Relaxed structures: P4/mmm TiAl(001) on Fd-3m YRh2(100)

13 cells of TiAl(001) on 4 of YRh2(100), with [2-30] along [011]; the film is strained by +4.6% and +4.6% in the plane and −4.5% along its normal. The learned potential PET-MAD placed the film on the substrate, for up to three pairs of terminations. DFT then relaxed up to 6 Å on each side of the interface, with the rest of the substrate held and the rest of the film rigid, and the same atoms of each slab alone.

The interface (39 Al, 56 Rh, 39 Ti and 28 Y atoms), relaxed in r2SCAN+rVV10:
162
Lattice="10.581 0 0 0 10.581 0 0 0 38.4" pbc="T T F"
Y 0.003 2.637 7.643
Y 5.293 2.637 7.643
Y 0.003 7.928 7.643
Y 5.293 7.928 7.643
Rh 2.646 1.247 8.436
Rh 7.937 1.247 8.436
Rh 2.649 4.029 8.431
Rh 7.94 4.029 8.431
Rh 2.646 6.537 8.436
Rh 7.937 6.537 8.436
Rh 2.649 9.32 8.431
Rh 7.94 9.32 8.431
Y 5.286 5.283 9.503
Y 10.577 5.283 9.503
Y 5.286 10.573 9.503
Y 10.577 10.573 9.503
Rh 1.324 2.642 10.214
Rh 3.952 2.642 10.225
Rh 6.615 2.642 10.214
Rh 9.242 2.642 10.225
Rh 1.324 7.932 10.214
Rh 3.952 7.932 10.225
Rh 6.615 7.932 10.214
Rh 9.242 7.932 10.225
Y 2.644 0.001 11.253
Y 7.934 0.001 11.253
Y 2.644 5.291 11.253
Y 7.934 5.291 11.253
Rh 0.001 1.328 12.135
Rh 5.292 1.328 12.135
Rh 0.001 3.951 12.138
Rh 5.291 3.951 12.138
Rh 0.001 6.619 12.135
Rh 5.292 6.619 12.135
Rh 0.001 9.241 12.138
Rh 5.291 9.241 12.138
Y 2.645 2.645 13.086
Y 7.936 2.645 13.086
Y 2.645 7.936 13.086
Y 7.936 7.936 13.086
Rh 1.323 0 14.021
Rh 3.968 0 14.021
Rh 6.613 0 14.021
Rh 9.258 0 14.021
Rh 1.323 5.29 14.021
Rh 3.968 5.29 14.021
Rh 6.613 5.29 14.021
Rh 9.258 5.29 14.021
Y 5.266 2.627 14.919
Y 0.001 7.932 14.898
Y 5.293 7.94 14.923
Y 10.575 2.646 14.961
Rh 8 1.368 15.882
Rh 2.594 3.927 15.889
Rh 7.985 4.009 15.949
Rh 2.633 6.57 15.855
Rh 8.014 6.665 15.865
Rh 2.584 9.21 15.875
Rh 7.952 9.309 15.877
Rh 2.591 1.283 15.973
Y 5.387 5.256 16.702
Y 5.201 0.009 16.751
Y 10.528 0.014 16.846
Y 0.054 5.264 16.854
Rh 6.511 2.594 17.617
Rh 1.256 7.779 17.715
Rh 3.972 7.838 17.673
Rh 6.646 8.007 17.668
Rh 9.325 8.062 17.71
Rh 1.234 2.577 17.909
Rh 3.876 2.689 17.851
Rh 9.181 2.74 17.972
Y 7.767 0.2 18.693
Y 2.899 5.21 18.676
Y 7.968 5.628 18.682
Y 2.602 10.029 18.776
Rh 5.399 6.579 19.464
Rh 5.247 9.181 19.512
Rh 5.053 1.291 19.629
Rh 5.817 3.895 19.747
Rh 0.116 0.63 19.767
Rh 10.522 4.507 19.77
Ti 2.389 2.299 19.972
Rh 1.29 7.134 20.234
Rh 9.281 8.627 20.224
Ti 3.554 7.565 21.061
Ti 7.008 8.241 21.07
Ti 10.392 2.559 21.155
Ti 9.735 6.45 21.319
Ti 8.007 4.063 21.36
Ti 0.836 9.292 21.378
Ti 6.496 1.736 21.495
Ti 4.255 3.41 21.495
Ti 1.693 4.872 21.454
Ti 4.684 10.216 21.523
Ti 8.935 0.154 21.558
Ti 5.734 5.724 21.625
Al 1.28 7.082 23.128
Al 2.024 2.834 23.186
Al 9.287 8.572 23.157
Al 0.416 0.607 23.289
Al 8.561 2.2 23.344
Al 10.134 4.516 23.256
Al 3.642 5.489 23.302
Al 7.775 6.206 23.28
Al 5.249 7.903 23.29
Al 2.83 9.43 23.316
Al 6.857 10.219 23.295
Al 4.486 1.425 23.446
Al 6.163 3.75 23.435
Ti 1.597 5.018 25.116
Ti 9.789 6.644 25.11
Ti 0.784 9.054 25.095
Ti 8.942 0.074 25.151
Ti 2.413 0.917 25.223
Ti 0.033 2.546 25.197
Ti 4.005 3.408 25.2
Ti 8.184 4.206 25.226
Ti 5.692 5.847 25.204
Ti 3.212 7.434 25.212
Ti 7.333 8.231 25.19
Ti 4.862 9.865 25.201
Ti 6.551 1.724 25.255
Al 0.401 0.52 27.119
Al 4.471 1.335 27.119
Al 8.54 2.148 27.119
Al 2.029 2.962 27.119
Al 6.098 3.776 27.119
Al 10.168 4.59 27.119
Al 3.657 5.404 27.119
Al 7.726 6.218 27.119
Al 1.215 7.032 27.119
Al 5.285 7.846 27.119
Al 9.354 8.66 27.119
Al 2.843 9.474 27.119
Al 6.912 10.288 27.119
Ti 8.947 0.112 29.056
Ti 2.436 0.926 29.056
Ti 6.505 1.74 29.056
Ti 10.575 2.554 29.056
Ti 4.064 3.368 29.056
Ti 8.133 4.182 29.056
Ti 1.622 4.996 29.056
Ti 5.691 5.81 29.056
Ti 9.761 6.624 29.056
Ti 3.25 7.438 29.056
Ti 7.319 8.252 29.056
Ti 0.808 9.066 29.056
Ti 4.877 9.879 29.056
Al 0.401 0.521 30.837
Al 4.471 1.335 30.837
Al 8.54 2.149 30.837
Al 2.029 2.963 30.837
Al 6.098 3.776 30.837
Al 10.168 4.59 30.837
Al 3.657 5.404 30.837
Al 7.726 6.218 30.837
Al 1.215 7.032 30.837
Al 5.284 7.846 30.837
Al 9.354 8.66 30.837
Al 2.843 9.474 30.837
Al 6.912 10.288 30.837

The strained slab of P4/mmm TiAl(001) alone (39 Al and 39 Ti atoms), relaxed in r2SCAN+rVV10:
78
Lattice="10.581 0 0 0 10.581 0 0 0 22.4" pbc="T T F"
Ti 8.956 0.108 6.48
Ti 2.446 0.922 6.48
Ti 6.516 1.733 6.48
Ti 0.004 2.551 6.481
Ti 4.073 3.362 6.48
Ti 8.144 4.177 6.481
Ti 1.631 4.991 6.48
Ti 5.7 5.805 6.481
Ti 9.771 6.62 6.48
Ti 3.26 7.432 6.481
Ti 7.329 8.248 6.481
Ti 0.818 9.06 6.48
Ti 4.889 9.875 6.481
Al 0.411 0.515 8.301
Al 4.481 1.329 8.302
Al 8.55 2.143 8.301
Al 2.039 2.957 8.302
Al 6.108 3.77 8.301
Al 10.178 4.585 8.302
Al 3.666 5.398 8.302
Al 7.736 6.213 8.301
Al 1.225 7.026 8.301
Al 5.295 7.84 8.302
Al 9.364 8.654 8.301
Al 2.853 9.468 8.301
Al 6.923 10.282 8.302
Ti 8.957 0.108 10.24
Ti 2.446 0.922 10.24
Ti 6.515 1.736 10.24
Ti 0.004 2.55 10.24
Ti 4.074 3.363 10.24
Ti 8.143 4.178 10.24
Ti 1.632 4.992 10.24
Ti 5.701 5.804 10.24
Ti 9.771 6.62 10.24
Ti 3.26 7.433 10.24
Ti 7.33 8.248 10.24
Ti 0.818 9.061 10.24
Ti 4.887 9.875 10.24
Al 0.411 0.515 12.153
Al 4.481 1.329 12.153
Al 8.55 2.143 12.153
Al 2.039 2.957 12.153
Al 6.109 3.77 12.153
Al 10.178 4.584 12.153
Al 3.667 5.398 12.153
Al 7.736 6.212 12.153
Al 1.225 7.026 12.153
Al 5.295 7.84 12.153
Al 9.364 8.654 12.153
Al 2.853 9.468 12.153
Al 6.922 10.282 12.153
Ti 8.957 0.107 14.09
Ti 2.446 0.921 14.09
Ti 6.515 1.734 14.09
Ti 0.004 2.548 14.09
Ti 4.074 3.362 14.09
Ti 8.143 4.176 14.09
Ti 1.632 4.99 14.09
Ti 5.701 5.804 14.09
Ti 9.771 6.618 14.09
Ti 3.26 7.432 14.09
Ti 7.329 8.246 14.09
Ti 0.818 9.06 14.09
Ti 4.887 9.874 14.09
Al 0.411 0.515 15.87
Al 4.481 1.329 15.87
Al 8.55 2.143 15.87
Al 2.039 2.957 15.87
Al 6.108 3.771 15.87
Al 10.178 4.585 15.87
Al 3.667 5.399 15.87
Al 7.736 6.213 15.87
Al 1.225 7.026 15.87
Al 5.294 7.84 15.87
Al 9.364 8.654 15.87
Al 2.853 9.468 15.87
Al 6.922 10.282 15.87

The interface (39 Al, 56 Rh, 39 Ti and 28 Y atoms), relaxed in r2SCAN+rVV10:
162
Lattice="10.581 0 0 0 10.581 0 0 0 38.4" pbc="T T F"
Rh 2.652 0.912 7.697
Rh 7.942 0.912 7.697
Rh 2.652 6.203 7.697
Rh 7.942 6.203 7.697
Y 0 5.227 8.231
Y 5.291 5.227 8.231
Y 0 10.517 8.231
Y 5.291 10.517 8.231
Rh 1.347 2.609 9.201
Rh 3.945 2.609 9.204
Rh 6.637 2.609 9.201
Rh 9.235 2.609 9.204
Rh 1.347 7.899 9.201
Rh 3.945 7.899 9.204
Rh 6.637 7.899 9.201
Rh 9.235 7.899 9.204
Y 2.647 5.191 10.163
Y 7.937 5.191 10.163
Y 2.647 10.482 10.163
Y 7.937 10.482 10.163
Rh 0 1.312 10.998
Rh 5.291 1.312 10.998
Rh 0.003 3.972 11.018
Rh 5.294 3.972 11.018
Rh 0 6.603 10.998
Rh 5.291 6.603 10.998
Rh 0.003 9.262 11.018
Rh 5.294 9.262 11.018
Y 2.645 2.593 11.968
Y 7.935 2.593 11.968
Y 2.645 7.883 11.968
Y 7.935 7.883 11.968
Rh 1.323 0 12.914
Rh 3.968 0 12.914
Rh 6.613 0 12.914
Rh 9.258 0 12.914
Rh 1.323 5.29 12.914
Rh 3.968 5.29 12.914
Rh 6.613 5.29 12.914
Rh 9.258 5.29 12.914
Y 0 2.645 13.849
Y 5.29 2.645 13.849
Y 0 7.936 13.849
Y 5.29 7.936 13.849
Rh 2.64 1.323 14.786
Rh 7.943 1.307 14.792
Rh 2.673 3.959 14.755
Rh 7.9 3.963 14.761
Rh 2.679 6.608 14.806
Rh 7.911 6.601 14.8
Rh 2.659 9.239 14.818
Rh 7.946 9.235 14.789
Y 5.266 5.3 15.718
Y 10.573 5.307 15.673
Y 0.002 10.561 15.664
Y 5.26 10.564 15.71
Rh 6.572 2.6 16.612
Rh 1.333 2.698 16.609
Rh 9.294 2.727 16.577
Rh 3.962 2.632 16.651
Rh 1.304 7.913 16.668
Rh 6.572 7.946 16.668
Rh 9.274 7.878 16.691
Rh 3.972 7.906 16.763
Y 7.942 10.516 17.443
Y 2.604 5.319 17.546
Y 7.915 5.295 17.527
Y 2.593 10.577 17.501
Rh 0.041 1.304 18.379
Rh 0.022 3.959 18.632
Rh 5.212 3.991 18.552
Rh 0.042 9.243 18.589
Rh 5.257 1.372 18.726
Rh 10.56 6.576 18.738
Rh 5.239 9.292 18.773
Rh 5.327 6.694 18.852
Y 8.024 2.584 19.042
Y 7.973 7.935 19.215
Y 2.696 2.725 19.351
Y 2.589 7.925 19.372
Rh 9.107 0.17 20.258
Rh 1.376 0.157 20.413
Ti 3.956 0.094 20.485
Rh 6.908 4.727 20.517
Ti 4.243 5.387 20.536
Rh 1.65 5.215 20.635
Ti 0.223 2.715 20.806
Ti 9.387 5.031 20.78
Ti 6.632 0.053 20.877
Ti 5.392 2.728 20.871
Ti 0.207 7.442 21.131
Ti 5.001 8.189 21.232
Ti 8.115 2.26 21.77
Ti 7.149 6.677 21.766
Ti 8.671 8.976 21.86
Ti 2.237 9.339 22.162
Ti 10.411 0.563 22.389
Al 2.68 6.805 22.591
Al 2.355 1.403 22.715
Al 3.349 3.813 22.782
Al 0.813 5.052 23.035
Al 7.475 4.412 23.203
Al 5.079 5.926 23.193
Al 4.5 10.192 23.169
Al 5.933 1.81 23.334
Al 9.936 2.941 23.396
Al 9.255 6.697 23.384
Al 6.566 8.603 23.478
Al 8.055 0.272 23.595
Al 0.102 8.931 23.584
Ti 4.372 8.017 24.932
Ti 1.451 3.082 24.998
Ti 2.198 9.838 25.045
Ti 3.838 1.594 25.12
Ti 5.405 3.924 25.129
Ti 3.039 5.458 25.117
Ti 7.005 6.34 25.117
Ti 0.83 7.05 25.084
Ti 10.356 0.751 25.224
Ti 7.884 2.424 25.171
Ti 8.663 8.775 25.238
Ti 9.56 4.787 25.252
Ti 6.143 10.492 25.341
Al 8.289 0.29 27.072
Al 1.778 1.104 27.072
Al 5.848 1.918 27.072
Al 9.917 2.732 27.072
Al 3.406 3.546 27.072
Al 7.475 4.36 27.072
Al 0.964 5.174 27.072
Al 5.034 5.988 27.072
Al 9.103 6.802 27.072
Al 2.592 7.616 27.072
Al 6.661 8.43 27.072
Al 0.15 9.243 27.072
Al 4.22 10.057 27.072
Ti 10.324 0.696 29.009
Ti 3.812 1.51 29.009
Ti 7.882 2.324 29.009
Ti 1.371 3.138 29.009
Ti 5.44 3.952 29.009
Ti 9.51 4.766 29.009
Ti 2.999 5.58 29.009
Ti 7.068 6.394 29.009
Ti 0.557 7.207 29.009
Ti 4.627 8.021 29.009
Ti 8.696 8.835 29.009
Ti 2.185 9.649 29.009
Ti 6.254 10.463 29.009
Al 8.289 0.291 30.789
Al 1.778 1.105 30.789
Al 5.847 1.919 30.789
Al 9.917 2.732 30.789
Al 3.406 3.546 30.789
Al 7.475 4.36 30.789
Al 0.964 5.174 30.789
Al 5.033 5.988 30.789
Al 9.103 6.802 30.789
Al 2.592 7.616 30.789
Al 6.661 8.43 30.789
Al 0.15 9.244 30.789
Al 4.22 10.058 30.789

The interface (39 Al, 56 Rh, 39 Ti and 28 Y atoms), relaxed in r2SCAN+rVV10:
162
Lattice="10.581 0 0 0 10.581 0 0 0 38.4" pbc="T T F"
Y 0.003 2.637 7.644
Y 5.293 2.637 7.644
Y 0.003 7.928 7.644
Y 5.293 7.928 7.644
Rh 2.646 1.247 8.438
Rh 7.937 1.247 8.438
Rh 2.649 4.029 8.433
Rh 7.94 4.029 8.433
Rh 2.646 6.537 8.438
Rh 7.937 6.537 8.438
Rh 2.649 9.32 8.433
Rh 7.94 9.32 8.433
Y 5.286 5.283 9.505
Y 10.577 5.283 9.505
Y 5.286 10.573 9.505
Y 10.577 10.573 9.505
Rh 1.324 2.642 10.216
Rh 3.952 2.642 10.228
Rh 6.615 2.642 10.216
Rh 9.242 2.642 10.228
Rh 1.324 7.932 10.216
Rh 3.952 7.932 10.228
Rh 6.615 7.932 10.216
Rh 9.242 7.932 10.228
Y 2.644 0.001 11.255
Y 7.934 0.001 11.255
Y 2.644 5.291 11.255
Y 7.934 5.291 11.255
Rh 0.001 1.328 12.137
Rh 5.292 1.328 12.137
Rh 0.001 3.951 12.14
Rh 5.291 3.951 12.14
Rh 0.001 6.619 12.137
Rh 5.292 6.619 12.137
Rh 0.001 9.241 12.14
Rh 5.291 9.241 12.14
Y 2.645 2.645 13.088
Y 7.936 2.645 13.088
Y 2.645 7.936 13.088
Y 7.936 7.936 13.088
Rh 1.323 0 14.023
Rh 3.968 0 14.023
Rh 6.613 0 14.023
Rh 9.258 0 14.023
Rh 1.323 5.29 14.023
Rh 3.968 5.29 14.023
Rh 6.613 5.29 14.023
Rh 9.258 5.29 14.023
Y 5.315 7.946 14.939
Y 10.574 7.916 14.924
Y 0.003 2.667 15.021
Y 5.289 2.682 14.952
Rh 2.638 6.565 15.839
Rh 2.61 9.241 15.818
Rh 7.962 1.361 15.871
Rh 2.592 3.951 15.923
Rh 7.992 6.647 15.867
Rh 7.981 9.307 15.884
Rh 2.593 1.307 15.967
Rh 7.983 4.003 15.977
Y 5.202 0.111 16.743
Y 10.513 0.039 16.849
Y 5.363 5.271 16.8
Y 0.033 5.254 16.947
Rh 3.986 7.901 17.544
Rh 1.289 7.85 17.575
Rh 6.632 7.984 17.637
Rh 6.624 2.651 17.747
Rh 9.358 8.012 17.707
Rh 3.97 2.703 17.762
Rh 1.313 2.598 17.912
Rh 9.257 2.646 17.869
Y 7.733 0.157 18.71
Y 2.566 10.173 18.703
Y 2.874 5.154 18.797
Y 7.871 5.731 18.801
Rh 5.244 9.414 19.266
Rh 5.213 6.802 19.497
Rh 0.149 0.666 19.766
Rh 5.728 3.886 19.816
Rh 10.203 4.445 19.767
Rh 4.506 1.38 19.91
Rh 1.053 7.047 19.977
Rh 9.107 8.666 20.195
Al 6.859 8.202 20.986
Al 3.225 7.504 21.09
Al 8.013 4.032 21.245
Al 0.769 9.209 21.193
Al 2.3 1.113 21.264
Al 6.417 1.81 21.313
Al 10.457 2.563 21.252
Al 9.622 6.469 21.26
Al 8.913 0.21 21.444
Al 3.885 3.389 21.362
Al 1.42 4.993 21.422
Al 5.605 5.676 21.483
Al 4.623 9.985 21.462
Ti 9.223 8.649 23.126
Ti 0.34 0.569 23.22
Ti 4.322 1.373 23.239
Ti 8.402 2.126 23.248
Ti 9.982 4.563 23.222
Ti 7.605 6.237 23.243
Ti 1.086 7.075 23.162
Ti 5.119 7.841 23.202
Ti 6.766 10.261 23.197
Ti 1.892 3.017 23.277
Ti 6.002 3.78 23.254
Ti 3.516 5.42 23.276
Ti 2.701 9.476 23.265
Al 8.83 0.092 25.132
Al 9.641 6.649 25.135
Al 7.193 8.269 25.131
Al 0.656 9.075 25.139
Al 4.75 9.893 25.147
Al 2.311 0.943 25.166
Al 6.372 1.729 25.159
Al 10.438 2.563 25.161
Al 3.943 3.387 25.171
Al 8.002 4.199 25.165
Al 1.464 5.041 25.153
Al 5.567 5.826 25.158
Al 3.106 7.45 25.156
Ti 0.269 0.532 27.058
Ti 4.339 1.346 27.058
Ti 8.409 2.16 27.058
Ti 1.897 2.974 27.058
Ti 5.967 3.788 27.058
Ti 10.036 4.602 27.058
Ti 3.525 5.416 27.058
Ti 7.595 6.23 27.058
Ti 1.083 7.044 27.058
Ti 5.153 7.857 27.058
Ti 9.222 8.671 27.058
Ti 2.711 9.485 27.058
Ti 6.781 10.299 27.058
Al 8.815 0.128 28.986
Al 2.304 0.942 28.986
Al 6.373 1.756 28.986
Al 10.443 2.57 28.986
Al 3.932 3.384 28.986
Al 8.001 4.198 28.986
Al 1.49 5.012 28.986
Al 5.559 5.826 28.986
Al 9.629 6.64 28.986
Al 3.118 7.454 28.986
Al 7.187 8.268 28.986
Al 0.676 9.082 28.986
Al 4.745 9.895 28.986
Ti 0.268 0.532 30.795
Ti 4.337 1.346 30.795
Ti 8.407 2.16 30.795
Ti 1.895 2.974 30.795
Ti 5.965 3.788 30.795
Ti 10.034 4.602 30.795
Ti 3.523 5.416 30.795
Ti 7.593 6.23 30.795
Ti 1.081 7.044 30.795
Ti 5.151 7.858 30.795
Ti 9.221 8.672 30.795
Ti 2.709 9.486 30.795
Ti 6.779 10.299 30.795

The strained slab of P4/mmm TiAl(001) alone (39 Al and 39 Ti atoms), relaxed in r2SCAN+rVV10:
78
Lattice="10.581 0 0 0 10.581 0 0 0 22.4" pbc="T T F"
Al 8.837 0.14 6.475
Al 2.325 0.953 6.475
Al 6.395 1.767 6.475
Al 10.464 2.581 6.475
Al 3.953 3.395 6.475
Al 8.023 4.209 6.475
Al 1.511 5.023 6.475
Al 5.581 5.837 6.475
Al 9.65 6.651 6.475
Al 3.139 7.465 6.475
Al 7.209 8.279 6.475
Al 0.697 9.093 6.475
Al 4.767 9.906 6.475
Ti 0.29 0.546 8.237
Ti 4.36 1.36 8.237
Ti 8.43 2.174 8.237
Ti 1.918 2.988 8.237
Ti 5.988 3.802 8.237
Ti 10.057 4.616 8.237
Ti 3.546 5.43 8.237
Ti 7.616 6.244 8.237
Ti 1.104 7.058 8.237
Ti 5.174 7.872 8.237
Ti 9.243 8.686 8.237
Ti 2.732 9.499 8.237
Ti 6.802 10.313 8.237
Al 8.836 0.14 10.213
Al 2.325 0.953 10.213
Al 6.395 1.767 10.213
Al 10.464 2.581 10.213
Al 3.953 3.395 10.213
Al 8.023 4.209 10.213
Al 1.511 5.023 10.213
Al 5.581 5.837 10.213
Al 9.65 6.651 10.213
Al 3.139 7.465 10.213
Al 7.209 8.279 10.213
Al 0.697 9.093 10.213
Al 4.767 9.906 10.213
Ti 0.29 0.546 12.133
Ti 4.36 1.36 12.133
Ti 8.43 2.174 12.133
Ti 1.918 2.988 12.133
Ti 5.988 3.802 12.133
Ti 10.057 4.616 12.133
Ti 3.546 5.43 12.133
Ti 7.616 6.244 12.133
Ti 1.104 7.058 12.133
Ti 5.174 7.872 12.133
Ti 9.243 8.686 12.133
Ti 2.732 9.5 12.133
Ti 6.802 10.313 12.133
Al 8.836 0.143 14.061
Al 2.325 0.956 14.061
Al 6.394 1.77 14.061
Al 10.464 2.584 14.061
Al 3.953 3.398 14.061
Al 8.022 4.212 14.061
Al 1.511 5.026 14.061
Al 5.58 5.84 14.061
Al 9.65 6.654 14.061
Al 3.139 7.468 14.061
Al 7.208 8.282 14.061
Al 0.697 9.096 14.061
Al 4.766 9.91 14.061
Ti 0.289 0.547 15.87
Ti 4.358 1.361 15.87
Ti 8.428 2.174 15.87
Ti 1.916 2.988 15.87
Ti 5.986 3.802 15.87
Ti 10.056 4.616 15.87
Ti 3.544 5.43 15.87
Ti 7.614 6.244 15.87
Ti 1.103 7.058 15.87
Ti 5.172 7.872 15.87
Ti 9.242 8.686 15.87
Ti 2.73 9.5 15.87
Ti 6.8 10.314 15.87
